Relaxed point defects in SrCa2Ga2Si2 (Immm)

Each is one defect in a periodic cell, named by the atoms that it adds and removes. Nearby atoms may have rearranged, and its site needn't be the most stable one. Unless it was free, the lattice is the bulk crystal's, which may come from another functional.

One interstitial N atom (Ca4Ga4NSi4Sr2), relaxed in r2SCAN with the lattice free:
15
Lattice="-4.0926 4.6307 -0.0519 0.0005 9.2619 -0.1076 10.2357 -11.4691 -9.1892" pbc="T T T"
Ga 8.135 0.073 -8.165
Ga 8.253 -4.566 -8.093
Si 6.148 -4.566 -6.906
Si 6.151 -0.048 -6.713
Ca 4.278 2.449 -5.897
Ca 3.913 -2.184 -5.845
N 2.052 -0.855 -5.528
Ca 2.041 4.558 -3.548
Ca 2.051 -0.075 -3.444
Si -0.024 6.866 -2.78
Si 0.02 2.239 -2.66
Ga -2.06 11.499 -1.461
Ga -2.035 6.906 -1.376
Sr 0.001 9.175 -0.238
Sr 0.001 4.562 -0.072
